Relaxed point defects in MgLi2SnSe4 (Aem2)

Each is one defect in a periodic cell, named by the atoms that it adds and removes. Nearby atoms may have rearranged, and its site needn't be the most stable one. Unless it was free, the lattice is the bulk crystal's, which may come from another functional.

One Se vacancy (Li12Mg6Se23Sn6, charge +2), loosely relaxed in r2SCAN+rVV10:
47
Lattice="8.4132 -4.2017 -5.7543 8.4132 -4.2017 5.7543 -8.4132 -8.4034 0" pbc="T T T"
Mg 8.32 -4.298 -5.671
Li 4.254 -8.423 -5.638
Se 4.197 -6.277 -4.412
Se -0.002 -10.517 -4.306
Se 4.275 -10.498 -4.33
Se 8.365 -6.372 -4.225
Sn -2.153 -10.508 -2.863
Li 2.193 -10.518 -2.923
Sn 6.303 -10.505 -2.899
Sn 2.243 -6.289 -2.878
Sn 10.574 -6.311 -2.896
Li 6.178 -6.332 -2.85
Se 2.138 -12.605 -1.457
Se 6.411 -12.629 -1.493
Se 2.135 -8.42 -1.47
Se 6.348 -8.468 -1.397
Se -2.141 -8.397 -1.438
Se 10.632 -8.362 -1.408
Se 2.171 -4.24 -1.4
Se 6.257 -4.187 -1.419
Li 4.298 -12.87 -0.257
Li 4.244 -8.178 -0.19
Mg 8.496 -8.37 -0.055
Mg 0.016 -8.298 -0.096
Mg 8.414 -4.316 -0.113
Mg 0.014 -4.195 -0.06
Mg 8.418 -12.554 0.057
Li -4.155 -8.34 0.085
Li 12.676 -8.314 0.083
Li 4.207 -4.266 0.085
Se -0.068 -10.514 1.316
Se 4.083 -2.093 1.28
Se 4.236 -14.611 1.449
Se 4.241 -6.367 1.444
Se 8.485 -10.453 1.46
Se 0.047 -6.281 1.454
Se 8.436 -6.306 1.483
Li -2.329 -10.513 2.777
Li 10.591 -6.38 2.873
Sn 6.268 -6.292 2.886
Li 2.179 -6.21 2.859
Li 6.576 -10.468 3.047
Sn 1.44 -10.539 3.277
Se 2.146 -8.43 4.316
Se 6.263 -8.371 4.346
Se 6.318 -4.17 4.289
Se 2.091 -12.63 4.399

One Se vacancy (Li12Mg6Se23Sn6, charge -2), relaxed in r2SCAN+rVV10:
47
Lattice="8.4132 -4.2017 -5.7543 8.4132 -4.2017 5.7543 -8.4132 -8.4034 0" pbc="T T T"
Se 0.033 -10.398 -4.366
Se 4.262 -10.448 -4.403
Se 8.357 -6.264 -4.164
Se 4.065 -6.357 -4.12
Sn 6.291 -10.429 -2.964
Li 2.187 -10.663 -2.881
Sn -2.092 -10.394 -2.886
Sn 10.617 -6.488 -2.892
Li 6.144 -6.23 -2.698
Sn 2.003 -6.381 -2.562
Se 6.438 -12.548 -1.557
Se 2.375 -12.841 -1.494
Se 2.19 -3.969 -1.522
Se 10.505 -8.57 -1.449
Se 6.157 -8.455 -1.37
Se -2.224 -8.324 -1.407
Se 6.54 -3.971 -1.307
Se 1.581 -9.722 -0.653
Mg 0.11 -7.819 -0.653
Mg 8.558 -12.437 -0.113
Mg 0.394 -11.976 -0.098
Mg 8.37 -8.298 -0.058
Li 4.254 -4.22 -0.096
Mg 0.105 -3.964 -0.124
Li 4.403 -12.571 0.042
Li 12.577 -12.494 -0.001
Mg -8.392 -8.404 -0.008
Li -4.274 -8.43 0.116
Li 3.918 -8.814 0.15
Li 12.568 -8.567 0.156
Se 4.299 -6.379 1.229
Se 4.369 -14.743 1.32
Se 0.039 -6.142 1.317
Se 8.44 -6.026 1.261
Se 8.375 -10.378 1.4
Se 4.21 -2.214 1.367
Se 4.159 -10.73 1.645
Sn 1.747 -10.712 2.649
Sn 6.316 -6.25 2.729
Li 6.223 -10.418 2.846
Li 2.234 -6.46 2.772
Li 10.648 -6.133 2.782
Li -2.406 -10.525 3.053
Se 2.162 -8.526 4.192
Se 6.351 -8.271 4.28
Se 6.258 -4.262 4.341
Se 2.129 -12.667 4.454

One Se vacancy (Li12Mg6Se23Sn6, charge +1, atomic moments summing to 0.6 μB), loosely relaxed in r2SCAN+rVV10:
47
Lattice="8.4132 -4.2017 -5.7543 8.4132 -4.2017 5.7543 -8.4132 -8.4034 0" pbc="T T T"
Li 4.207 -8.413 -5.661
Se 4.209 -6.278 -4.384
Se -0.006 -10.511 -4.325
Se 4.291 -10.507 -4.347
Se 8.365 -6.391 -4.193
Sn -2.148 -10.507 -2.886
Li 2.192 -10.515 -2.938
Sn 6.307 -10.515 -2.909
Sn 2.241 -6.258 -2.872
Sn 10.593 -6.339 -2.887
Li 6.181 -6.352 -2.828
Se 2.135 -12.623 -1.47
Se 6.451 -12.615 -1.479
Se -2.167 -8.393 -1.47
Se 2.117 -8.394 -1.484
Se 6.261 -4.196 -1.455
Se 6.331 -8.491 -1.374
Se 10.636 -8.397 -1.405
Se 2.179 -4.2 -1.404
Li 4.302 -12.885 -0.274
Li 4.211 -8.206 -0.157
Mg 8.498 -8.376 -0.055
Mg -0.019 -8.333 -0.101
Mg 8.404 -4.259 -0.104
Mg 0.03 -4.194 -0.052
Mg 8.531 -12.493 0.041
Li -4.209 -8.367 0.053
Li 12.708 -8.34 0.061
Li 4.229 -4.237 0.072
Mg 0.037 -0.145 0.059
Se -0.026 -10.499 1.234
Se 4.124 -2.102 1.326
Se 4.238 -14.643 1.417
Se 0.051 -6.289 1.438
Se 4.258 -6.342 1.427
Se 8.437 -6.298 1.448
Se 8.456 -10.425 1.503
Li -2.21 -10.511 2.7
Li 2.188 -6.293 2.888
Sn 6.284 -6.288 2.874
Li 10.59 -6.306 2.874
Li 6.5 -10.449 3.05
Sn 0.942 -10.521 3.605
Se 2.199 -8.407 4.31
Se 6.376 -4.183 4.289
Se 2.14 -12.651 4.355
Se 6.276 -8.345 4.365

One Se vacancy (Li12Mg6Se23Sn6, charge -1, atomic moments summing to 0.6 μB), relaxed in r2SCAN+rVV10:
47
Lattice="8.4132 -4.2017 -5.7543 8.4132 -4.2017 5.7543 -8.4132 -8.4034 0" pbc="T T T"
Li 4.215 -8.302 -5.641
Se 0.096 -10.39 -4.277
Se 4.176 -10.443 -4.269
Se 8.35 -6.208 -4.257
Se 4.021 -6.324 -4.146
Sn 6.298 -10.46 -2.962
Sn 10.592 -6.473 -2.986
Sn -2.125 -10.397 -2.921
Li 6.125 -6.271 -2.817
Li 2.162 -10.628 -2.622
Sn 2.001 -6.477 -2.566
Se 6.492 -12.586 -1.577
Se 2.118 -4.058 -1.557
Se 2.347 -12.885 -1.488
Se 10.504 -8.524 -1.501
Se -2.186 -8.352 -1.404
Se 6.203 -8.443 -1.421
Se 6.361 -4.061 -1.444
Mg 0.138 -7.94 -0.556
Mg 0.184 -12.35 -0.278
Mg 8.58 -12.467 -0.082
Se 1.324 -10.021 -0.051
Mg 8.389 -8.326 -0.069
Li 4.165 -4.218 -0.132
Mg 0.055 -3.967 -0.145
Li 4.443 -12.524 -0.001
Li 4.054 -8.703 0.11
Li 12.547 -8.53 0.12
Li -4.293 -8.339 0.086
Se 4.256 -6.343 1.213
Se 4.36 -14.679 1.262
Se 0.01 -6.14 1.294
Se 8.404 -6.088 1.296
Se 4.163 -2.168 1.256
Se 8.418 -10.401 1.411
Se 4.483 -10.603 1.56
Sn 2.202 -10.487 2.722
Li 2.207 -6.362 2.743
Sn 6.249 -6.248 2.745
Li 10.654 -6.206 2.74
Li -2.557 -10.499 3.026
Li 6.413 -10.412 2.953
Se 2.133 -12.628 4.32
Se 2.266 -8.355 4.269
Se 6.295 -8.254 4.305
Se 6.25 -4.218 4.305
Mg 0.033 -12.524 5.688

One Mg vacancy (Li12Mg5Se24Sn6, charge -2), loosely relaxed in r2SCAN+rVV10:
47
Lattice="8.4132 -4.2017 -5.7543 8.4132 -4.2017 5.7543 -8.4132 -8.4034 0" pbc="T T T"
Li 4.205 -8.398 -5.716
Se -0.068 -10.633 -4.412
Se 4.251 -10.523 -4.36
Se 4.173 -6.274 -4.366
Se 8.499 -6.166 -4.426
Li 2.074 -10.56 -2.971
Li 6.348 -6.25 -2.98
Sn -2.097 -10.486 -2.931
Sn 6.248 -10.524 -2.872
Sn 2.176 -6.292 -2.876
Sn 10.519 -6.326 -2.936
Se 2.121 -8.408 -1.455
Se 6.296 -8.405 -1.458
Se 2.13 -12.65 -1.429
Se 6.303 -12.589 -1.401
Se -2.143 -8.427 -1.402
Se 10.558 -8.391 -1.413
Se 2.111 -4.225 -1.41
Se 6.286 -4.167 -1.431
Mg 8.456 -12.695 -0.011
Li -4.3 -8.452 -0.001
Mg -0.005 -8.408 -0.037
Li 4.206 -8.403 0.042
Mg 8.424 -8.4 -0.042
Li 12.706 -8.344 -0.007
Mg 8.412 -4.203 -0.038
Mg -0.041 -4.11 -0.016
Li 4.195 -12.633 0.06
Li 4.219 -4.16 0.054
Se 4.164 -10.506 1.38
Se 8.428 -10.527 1.442
Se -0.009 -6.277 1.439
Se 4.259 -6.296 1.371
Se 4.203 -14.696 1.471
Se -4.193 -10.506 1.469
Se 0.026 -10.5 1.463
Se 8.393 -6.312 1.459
Sn 2.197 -10.583 2.947
Li 6.211 -10.532 2.866
Li 2.206 -6.283 2.859
Sn 6.223 -6.236 2.941
Li -2.164 -10.656 2.997
Li 10.574 -6.153 2.995
Se 2.141 -8.397 4.294
Se 6.27 -8.417 4.297
Se 1.947 -12.497 4.481
Se 6.457 -4.323 4.471

One Mg vacancy (Li12Mg5Se24Sn6, charge -1, atomic moments summing to 0.6 μB), relaxed in r2SCAN+rVV10:
47
Lattice="8.4132 -4.2017 -5.7543 8.4132 -4.2017 5.7543 -8.4132 -8.4034 0" pbc="T T T"
Se -0.091 -10.602 -4.361
Se 4.227 -10.491 -4.376
Se 4.195 -6.304 -4.377
Se 8.506 -6.2 -4.374
Li 2.071 -10.521 -2.953
Li 6.342 -6.283 -2.954
Sn -2.127 -10.476 -2.897
Sn 6.227 -10.532 -2.879
Sn 2.195 -6.283 -2.881
Sn 10.545 -6.333 -2.91
Se 2.15 -12.631 -1.451
Se 6.27 -12.585 -1.389
Se -2.252 -8.414 -1.379
Se 2.122 -8.376 -1.433
Se 6.297 -8.437 -1.435
Se 10.671 -8.401 -1.396
Se 2.144 -4.232 -1.392
Se 6.267 -4.184 -1.444
Mg 0.003 -12.604 -0.11
Mg 8.479 -8.465 -0.106
Mg -0.054 -8.341 -0.099
Mg 8.402 -12.671 0.034
Li 12.619 -12.596 -0.001
Mg 0.011 -4.137 0.03
Li 4.167 -12.624 0.068
Li -4.419 -8.446 0.077
Li 4.208 -8.406 0.094
Li 12.828 -8.347 0.075
Li 4.247 -4.179 0.067
Se -0.054 -10.468 1.359
Se 4.337 -6.272 1.448
Se 8.486 -6.341 1.354
Se 4.2 -14.693 1.468
Se 4.088 -10.537 1.454
Se 8.422 -10.51 1.473
Se -0.002 -6.294 1.474
Se 4.217 -2.105 1.453
Li -2.125 -10.538 2.926
Sn 2.031 -10.548 2.885
Li 6.185 -10.511 2.896
Li 2.234 -6.308 2.892
Sn 6.394 -6.278 2.872
Li 10.542 -6.264 2.942
Se 2.087 -8.442 4.326
Se 6.326 -8.375 4.324
Se 1.562 -12.552 4.392
Se 6.831 -4.264 4.367

One interstitial Se atom (Li12Mg6Se25Sn6, charge -2), loosely relaxed in r2SCAN+rVV10:
49
Lattice="8.4132 -4.2017 -5.7543 8.4132 -4.2017 5.7543 -8.4132 -8.4034 0" pbc="T T T"
Li 4.199 -8.355 -5.665
Se 4.232 -6.145 -4.452
Se 8.42 -6.311 -4.385
Se 0.113 -10.453 -4.272
Se 4.233 -10.494 -4.295
Sn 10.575 -6.518 -2.988
Li 6.267 -6.243 -2.95
Sn 2.238 -6.03 -2.971
Sn -2.075 -10.495 -2.868
Sn 6.297 -10.44 -2.886
Li 2.278 -10.512 -2.593
Se 10.467 -8.604 -1.52
Se 6.222 -8.325 -1.472
Se 2.15 -7.979 -1.467
Se 2.269 -3.948 -1.499
Se 2.158 -13.01 -1.444
Se 6.472 -4.18 -1.436
Se 6.192 -12.349 -1.217
Se -1.953 -8.576 -1.232
Mg 8.369 -8.277 -0.111
Mg 0.173 -4.181 -0.083
Mg 8.428 -12.499 0.005
Li 12.485 -8.274 -0.003
Li 4.347 -4.249 -0.02
Se 2.112 -10.504 0.094
Li -4.17 -8.426 0.072
Mg 0.11 -12.242 0.162
Mg 0.167 -8.735 0.205
Li 4.219 -8.692 0.21
Li 4.189 -12.12 0.343
Se 4.395 -14.521 1.306
Se 4.335 -6.369 1.349
Se 0.002 -6.35 1.367
Se 8.416 -6.177 1.42
Se 4.234 -2.207 1.384
Se 8.427 -10.329 1.458
Se -0.46 -10.463 2.091
Se 4.676 -10.38 2.085
Li 10.671 -6.124 2.742
Sn 2.19 -10.446 2.789
Li 2.214 -6.435 2.769
Sn 6.288 -6.282 2.911
Li -2.58 -10.387 3.318
Li 6.686 -10.541 3.359
Se 2.186 -12.559 4.305
Se 2.127 -8.381 4.363
Se 6.378 -8.276 4.487
Se 6.229 -4.27 4.466
Mg 0.06 -12.551 5.675

One interstitial Se atom (Li12Mg6Se25Sn6, charge -1, atomic moments summing to 0.6 μB), relaxed in r2SCAN+rVV10:
49
Lattice="8.4132 -4.2017 -5.7543 8.4132 -4.2017 5.7543 -8.4132 -8.4034 0" pbc="T T T"
Li 4.206 -8.364 -5.686
Se 4.245 -6.164 -4.458
Se 8.341 -6.337 -4.398
Se 0.105 -10.482 -4.269
Se 4.255 -10.479 -4.319
Sn 10.496 -6.419 -2.994
Sn 2.247 -6.11 -2.982
Sn 6.291 -10.458 -2.873
Li 6.228 -6.252 -2.914
Sn -2.061 -10.526 -2.84
Li 2.282 -10.497 -2.684
Se 2.138 -12.87 -1.451
Se 10.499 -8.486 -1.505
Se 6.242 -8.348 -1.45
Se 2.177 -8.101 -1.485
Se 2.226 -4.052 -1.483
Se 6.446 -4.2 -1.4
Se 6.19 -12.418 -1.257
Se -1.937 -8.553 -1.262
Mg 8.394 -8.273 -0.11
Mg 0.109 -4.225 -0.089
Mg 8.388 -12.542 0.015
Li 12.528 -8.271 0.009
Li 4.313 -4.195 -0.011
Mg 0.117 -12.329 0.147
Li -4.142 -8.385 0.061
Mg 0.205 -8.666 0.173
Li 4.246 -8.515 0.185
Se 2.398 -10.518 0.33
Li 4.296 -12.227 0.4
Se 4.386 -14.557 1.37
Se 8.47 -10.36 1.404
Se 0.017 -6.347 1.408
Se 4.31 -6.291 1.363
Se 8.439 -6.206 1.45
Se 4.135 -2.137 1.353
Se -0.487 -10.47 1.925
Se 4.616 -10.198 2.156
Li 2.216 -6.345 2.806
Li 10.675 -6.182 2.802
Sn 2.05 -10.431 2.919
Sn 6.285 -6.283 2.89
Li 6.801 -10.626 3.232
Li -2.602 -10.422 3.204
Se 2.176 -12.561 4.334
Se 6.338 -8.358 4.383
Se 2.086 -8.339 4.385
Se 6.245 -4.261 4.426
Mg 0.032 -12.58 5.697

One interstitial Mg atom (Li12Mg7Se24Sn6, charge +1, atomic moments summing to 0.7 μB), loosely relaxed in r2SCAN+rVV10:
49
Lattice="8.4132 -4.2017 -5.7543 8.4132 -4.2017 5.7543 -8.4132 -8.4034 0" pbc="T T T"
Mg 0.017 -12.609 -5.696
Li 4.223 -8.401 -5.51
Se 4.3 -10.56 -4.378
Se 4.15 -6.237 -4.39
Se 0.047 -10.478 -4.259
Se 8.386 -6.338 -4.259
Sn -2.152 -10.513 -2.882
Li 2.251 -10.503 -2.919
Sn 6.293 -10.524 -2.893
Sn 2.163 -6.294 -2.896
Li 6.188 -6.31 -2.925
Sn 10.594 -6.303 -2.895
Se 2.191 -12.597 -1.48
Se 2.126 -8.4 -1.479
Se 6.329 -8.416 -1.484
Se 6.246 -4.228 -1.477
Se 6.348 -12.6 -1.449
Se -2.14 -8.454 -1.403
Se 10.588 -8.357 -1.406
Se 2.101 -4.219 -1.448
Mg 0.011 -12.605 -0.189
Li 4.228 -8.401 -0.169
Mg 0.012 -8.434 -0.075
Mg 8.437 -8.383 -0.076
Li 4.28 -12.564 -0.029
Mg 8.415 -12.589 0.003
Mg 0.03 -4.219 -0.001
Li 4.164 -4.236 -0.023
Li -4.18 -8.476 0.079
Li 12.627 -8.317 0.073
Se -0.148 -10.559 1.342
Se 8.583 -6.255 1.348
Se 4.285 -14.613 1.371
Se 8.417 -10.473 1.434
Se 0.034 -6.336 1.428
Se 4.166 -2.19 1.368
Se 4.171 -10.465 1.454
Se 4.294 -6.337 1.458
Li -2.237 -10.457 2.837
Li 10.681 -6.354 2.843
Sn 1.957 -10.763 2.894
Li 6.35 -10.659 2.883
Mg 4.218 -8.407 2.871
Li 2.091 -6.163 2.893
Sn 6.49 -6.063 2.893
Se 2.157 -8.471 4.328
Se 6.287 -8.339 4.324
Se 2.13 -12.807 4.445
Se 6.321 -4.028 4.427

One interstitial Sn atom (Li12Mg6Se24Sn7, charge +4), loosely relaxed in r2SCAN+rVV10:
49
Lattice="8.4132 -4.2017 -5.7543 8.4132 -4.2017 5.7543 -8.4132 -8.4034 0" pbc="T T T"
Mg 0.065 -12.538 -5.678
Li 4.242 -8.389 -5.589
Se 3.934 -6.201 -4.378
Se 8.227 -6.316 -4.298
Se -0.005 -10.461 -4.188
Se 4.422 -10.275 -3.932
Sn 10.487 -6.285 -3.012
Li 6.021 -6.214 -2.883
Li 2.056 -10.483 -2.847
Sn -2.071 -10.591 -2.651
Sn 6.575 -10.58 -2.705
Sn 2.065 -6.153 -2.739
Li 4.153 -9.161 -1.574
Se 10.767 -8.351 -1.569
Se 2.075 -12.623 -1.529
Se -2.168 -8.352 -1.41
Se 1.96 -8.257 -1.396
Se 6.439 -12.639 -1.284
Se 6.306 -4.284 -1.281
Se 2.128 -4.113 -1.299
Se 6.509 -8.426 -1.137
Li 4.172 -13.076 -0.407
Mg 0.08 -12.592 0.005
Mg -0.105 -8.334 0.022
Mg 8.856 -8.21 0.007
Mg -0.029 -4.212 -0.021
Mg 8.541 -12.563 0.108
Li 4.216 -4.172 0.065
Li 12.637 -8.238 0.15
Li -4.141 -8.113 0.257
Se 3.842 -10.47 1.118
Se -4.35 -10.401 1.249
Se 4.649 -6.507 1.384
Se -0.058 -10.461 1.462
Se 8.269 -10.29 1.46
Sn 5.805 -8.903 1.546
Se 0.16 -6.26 1.517
Se 4.335 -14.584 1.587
Se 8.677 -6.175 1.623
Li 5.292 -12.25 2.075
Li -2.303 -10.391 2.766
Li 2.389 -6.312 2.822
Sn 1.952 -10.372 3.023
Sn 6.534 -5.944 3.017
Li 10.775 -6.138 3.129
Se 6.263 -8.279 4.154
Se 2.222 -8.285 4.396
Se 6.338 -3.943 4.442
Se 2.235 -12.399 4.475

One interstitial Sn atom (Li12Mg6Se24Sn7, charge +3, atomic moments summing to 0.7 μB), relaxed in r2SCAN+rVV10:
49
Lattice="8.4132 -4.2017 -5.7543 8.4132 -4.2017 5.7543 -8.4132 -8.4034 0" pbc="T T T"
Li 4.233 -8.345 -5.7
Mg 0.118 -12.572 -5.645
Se 0.147 -10.466 -4.175
Se 4.154 -6.296 -4.181
Se 8.368 -6.315 -4.245
Se 4.383 -10.372 -4.149
Sn 10.606 -6.304 -2.93
Sn 6.472 -10.616 -2.775
Li 6.306 -6.107 -2.763
Sn -1.987 -10.492 -2.74
Li 2.226 -10.47 -2.696
Li 4.311 -8.328 -2.664
Sn 2.07 -6.186 -2.733
Se 10.771 -8.391 -1.487
Se -2.043 -8.246 -1.533
Se 2.188 -12.662 -1.439
Se 6.401 -12.663 -1.333
Se 6.457 -8.478 -1.278
Se 2.244 -8.247 -1.257
Se 2.13 -4.13 -1.297
Se 6.362 -4.129 -1.268
Li 4.263 -12.796 -0.114
Mg 0.126 -12.576 0.019
Mg 0.008 -8.357 -0.049
Mg 8.745 -8.295 -0.031
Mg -0.037 -4.202 -0.01
Li 4.232 -4.247 0.048
Mg 8.467 -12.55 0.129
Li 12.697 -8.365 0.196
Li -4.042 -8.253 0.169
Se 3.653 -10.539 1.155
Se 4.138 -2.078 1.277
Se 4.524 -6.465 1.423
Se -0.176 -10.446 1.465
Se 8.397 -10.359 1.488
Sn 5.673 -8.944 1.494
Se 0.108 -6.287 1.48
Se 4.353 -14.639 1.578
Se 8.564 -6.226 1.559
Li 4.312 -12.404 2.803
Li 2.302 -6.282 2.815
Li -2.335 -10.451 2.855
Sn 1.843 -10.322 3.006
Li 10.657 -6.268 3.027
Sn 6.449 -6.02 3.035
Se 6.259 -8.285 4.251
Se 2.228 -12.426 4.392
Se 2.138 -8.267 4.399
Se 6.386 -4.003 4.48

One interstitial Sn atom (Li12Mg6Se24Sn7, charge +1, atomic moments summing to 0.7 μB), relaxed in r2SCAN+rVV10:
49
Lattice="8.4132 -4.2017 -5.7543 8.4132 -4.2017 5.7543 -8.4132 -8.4034 0" pbc="T T T"
Li 4.264 -8.259 -5.477
Se 0.047 -10.561 -4.262
Se 4.237 -6.189 -4.28
Se 4.298 -10.516 -4.175
Se 8.363 -6.361 -4.222
Sn -2.199 -10.62 -2.982
Li 2.169 -10.517 -2.771
Li 6.224 -6.402 -2.82
Sn 2.241 -6.256 -2.801
Sn 10.527 -6.341 -2.813
Sn 6.348 -10.509 -2.721
Se -2.179 -8.38 -1.696
Se 6.129 -4.26 -1.5
Se 2.086 -12.649 -1.375
Se 2.12 -8.354 -1.382
Se 10.538 -8.439 -1.408
Se 2.106 -4.173 -1.382
Se 6.326 -12.58 -1.267
Se 6.274 -8.428 -1.279
Mg -0.118 -8.291 -0.189
Mg 8.265 -4.211 -0.17
Li 12.631 -8.405 -0.016
Mg 8.468 -8.323 0.01
Mg -0.006 -4.229 0.008
Mg 0.092 -0.082 0.044
Li 4.17 -12.563 0.093
Mg 8.501 -12.627 0.06
Li 4.159 -8.408 0.138
Li 4.155 -4.199 0.072
Li -4.055 -8.575 0.293
Se -0.638 -10.433 1.074
Se 4.231 -14.715 1.291
Se 8.582 -10.466 1.421
Se 4.306 -6.287 1.403
Se 3.766 -10.503 1.474
Se 0.005 -6.336 1.492
Se 8.482 -6.199 1.469
Se 4.139 -2.213 1.527
Li 6.355 -10.445 2.429
Sn 1.41 -10.547 2.761
Li 2.255 -6.311 2.873
Li 10.689 -6.299 2.881
Sn 6.312 -6.208 2.862
Li -2.317 -10.472 3.025
Sn 4.185 -10.513 4.262
Se 2.158 -8.425 4.347
Se 6.319 -8.368 4.256
Se 2.226 -12.641 4.411
Se 6.382 -4.204 4.395

Se in place of one Li atom (Li11Mg6Se25Sn6, charge +1), loosely relaxed in r2SCAN+rVV10:
48
Lattice="8.4132 -4.2017 -5.7543 8.4132 -4.2017 5.7543 -8.4132 -8.4034 0" pbc="T T T"
Se 4.16 -6.415 -4.407
Se 0.124 -10.526 -4.319
Se 8.422 -6.32 -4.335
Se 4.198 -10.348 -3.98
Sn -2.075 -10.488 -2.946
Sn 2.189 -6.338 -2.885
Li 6.209 -6.303 -2.947
Sn 6.44 -10.48 -2.768
Sn 10.424 -6.363 -2.734
Li 2.053 -10.538 -2.648
Se -2.158 -8.463 -1.482
Se 2.153 -4.208 -1.493
Se 6.298 -4.194 -1.519
Se 6.337 -12.575 -1.372
Se 10.542 -8.488 -1.388
Se 6.338 -8.361 -1.403
Se 2.112 -12.689 -1.312
Se 2.165 -8.345 -1.347
Mg -0.05 -8.382 -0.135
Mg 0.017 -4.201 -0.117
Li 4.251 -4.073 -0.109
Mg 8.504 -12.625 -0.031
Mg 8.427 -8.426 0.032
Li -4.188 -4.291 -0.032
Mg 8.332 -4.214 -0.026
Li 4.241 -12.581 0.062
Li 12.647 -8.489 0.06
Li 4.242 -8.262 0.074
Se -4.938 -8.256 0.59
Se 4.39 -14.733 1.256
Se 4.182 -10.44 1.295
Se -0.033 -10.468 1.393
Se 0.034 -6.296 1.408
Se 4.29 -6.114 1.361
Se 8.43 -10.546 1.474
Se -4.29 -10.392 1.53
Se 8.415 -6.3 1.462
Sn 2.166 -10.483 2.738
Li 10.731 -6.437 2.656
Li 6.204 -10.563 2.837
Li 2.241 -6.34 2.815
Sn 6.262 -6.284 2.881
Li -2.048 -10.466 2.962
Se 1.972 -12.698 4.021
Se 2.177 -8.468 4.272
Se 6.286 -8.406 4.281
Se 6.279 -4.213 4.342
Mg 0.037 -12.601 5.693

Se in place of one Li atom (Li11Mg6Se25Sn6, charge -1), loosely relaxed in r2SCAN+rVV10:
48
Lattice="8.4132 -4.2017 -5.7543 8.4132 -4.2017 5.7543 -8.4132 -8.4034 0" pbc="T T T"
Li 4.279 -8.559 -5.599
Se 4.408 -10.771 -4.452
Se 4.18 -6.378 -4.353
Se 0.128 -10.558 -4.319
Se 8.345 -6.374 -4.094
Li 2.353 -10.591 -2.953
Sn -2.043 -10.453 -2.868
Sn 6.303 -10.514 -2.909
Sn 2.18 -6.339 -2.875
Li 6.158 -6.266 -2.768
Sn 10.535 -6.34 -2.71
Se 2.158 -8.438 -1.466
Se 6.361 -12.554 -1.367
Se -2.222 -8.401 -1.441
Se 6.309 -8.435 -1.435
Se 2.17 -4.25 -1.445
Se 6.319 -4.122 -1.371
Se 2.136 -12.61 -1.324
Se 10.57 -8.411 -1.249
Se -5.626 -9.164 -0.424
Mg -0.049 -8.223 -0.221
Mg 8.507 -12.646 -0.042
Mg 8.371 -8.464 0.01
Li 4.236 -8.242 -0.026
Mg 0.066 -4.15 0.004
Mg 0.011 -12.549 0.078
Li 4.26 -12.545 0.097
Li 12.693 -8.432 0.136
Li 4.224 -4.087 0.084
Mg 0.266 -0.161 0.055
Se -0.063 -10.251 1.306
Se 4.263 -10.325 1.282
Se 4.376 -14.692 1.381
Se 4.277 -6.214 1.436
Se 8.412 -10.568 1.492
Se 8.386 -6.36 1.464
Se 0.111 -6.269 1.469
Se 4.148 -2.092 1.595
Sn 2.187 -10.136 2.629
Li 6.202 -10.505 2.902
Sn 6.269 -6.307 2.945
Li 2.25 -6.183 2.923
Li -2.089 -10.51 3.003
Li 10.83 -6.292 2.976
Se 1.469 -12.366 3.482
Se 6.33 -8.406 4.383
Se 2.248 -8.29 4.352
Se 6.366 -4.294 4.477

Se in place of one Mg atom (Li12Mg5Se25Sn6, charge +2), relaxed in r2SCAN+rVV10:
48
Lattice="8.4132 -4.2017 -5.7543 8.4132 -4.2017 5.7543 -8.4132 -8.4034 0" pbc="T T T"
Li 4.198 -8.392 -5.703
Se 4.307 -10.494 -4.419
Se 4.115 -6.3 -4.412
Se -0.001 -10.401 -4.219
Se 8.416 -6.405 -4.24
Li 2.333 -10.51 -2.887
Sn 6.278 -10.501 -2.902
Sn 2.14 -6.323 -2.9
Li 6.081 -6.294 -2.879
Sn -2.241 -10.51 -2.816
Sn 10.662 -6.305 -2.822
Se 2.099 -8.411 -1.46
Se 6.317 -8.412 -1.465
Se 2.133 -12.601 -1.444
Se 6.233 -12.554 -1.402
Se -2.207 -8.414 -1.413
Se 10.626 -8.406 -1.427
Se 2.17 -4.264 -1.41
Se 6.267 -4.212 -1.431
Mg 8.361 -12.521 -0.06
Mg -0.036 -8.376 -0.085
Mg 8.455 -8.437 -0.092
Mg 0.034 -4.296 -0.08
Mg 8.408 -4.198 -0.077
Li 4.173 -12.559 0.05
Li 4.205 -8.4 -0.013
Li -4.213 -8.438 0.148
Li 12.619 -8.351 0.15
Li 4.223 -4.233 0.052
Se 4.221 -14.645 1.405
Se -0.067 -10.491 1.426
Se 4.124 -10.492 1.423
Se 4.288 -6.31 1.414
Se 8.478 -6.32 1.406
Se 4.199 -2.149 1.4
Se 8.363 -10.474 1.482
Se 0.055 -6.329 1.479
Sn 2.079 -10.343 2.802
Sn 6.333 -6.485 2.784
Li 10.583 -6.459 2.849
Li 6.181 -10.515 2.887
Li -2.18 -10.37 2.867
Li 2.231 -6.309 2.882
Se 2.047 -12.58 4.288
Se 6.372 -4.268 4.283
Se 2.112 -8.399 4.377
Se 6.279 -8.425 4.371
Se 8.415 -4.209 5.686

Se in place of one Mg atom (Li12Mg5Se25Sn6, charge -2), loosely relaxed in r2SCAN+rVV10:
48
Lattice="8.4132 -4.2017 -5.7543 8.4132 -4.2017 5.7543 -8.4132 -8.4034 0" pbc="T T T"
Li 4.174 -8.5 -5.705
Se -0.62 -10.972 -4.679
Se 4.173 -6.295 -4.461
Se 8.501 -6.276 -4.496
Se 4.372 -10.627 -4.345
Se 0.822 -9.635 -3.113
Li 6.338 -6.317 -3.079
Sn 6.437 -10.659 -2.959
Sn -2.515 -10.635 -2.993
Sn 10.513 -6.475 -3.015
Sn 2.216 -6.132 -2.931
Li 2.862 -10.719 -2.418
Se 10.511 -8.58 -1.565
Se 6.398 -8.486 -1.604
Se -2.406 -8.523 -1.546
Se 6.16 -4.28 -1.487
Se 2.095 -4.091 -1.454
Se 2.112 -12.899 -1.404
Se 6.438 -12.636 -1.354
Se 2.345 -8.073 -1.277
Mg -0.067 -8.621 -0.514
Mg 8.448 -8.387 -0.106
Li 12.583 -8.41 -0.128
Mg -0.055 -4.229 -0.07
Mg 8.328 -4.219 -0.149
Li 4.227 -12.783 -0.006
Li -4.455 -8.506 -0.012
Li 4.496 -8.482 0.055
Li 4.156 -4.241 0.052
Mg 8.558 -12.772 0.211
Se 0.033 -6.501 1.197
Se 4.082 -10.607 1.26
Se -0.027 -10.498 1.3
Se 4.223 -6.398 1.326
Se 8.432 -10.444 1.437
Se 12.245 -6.41 1.372
Se 8.286 -6.302 1.392
Se 4.227 -2.161 1.424
Li 2.13 -6.465 2.72
Sn 2.107 -10.588 2.85
Li 6.131 -10.56 2.778
Sn 6.156 -6.271 2.917
Li -2.141 -10.632 2.951
Li 10.331 -6.097 2.964
Se 2.109 -8.463 4.289
Se 6.231 -8.458 4.266
Se 1.807 -12.462 4.43
Se 6.362 -4.316 4.421
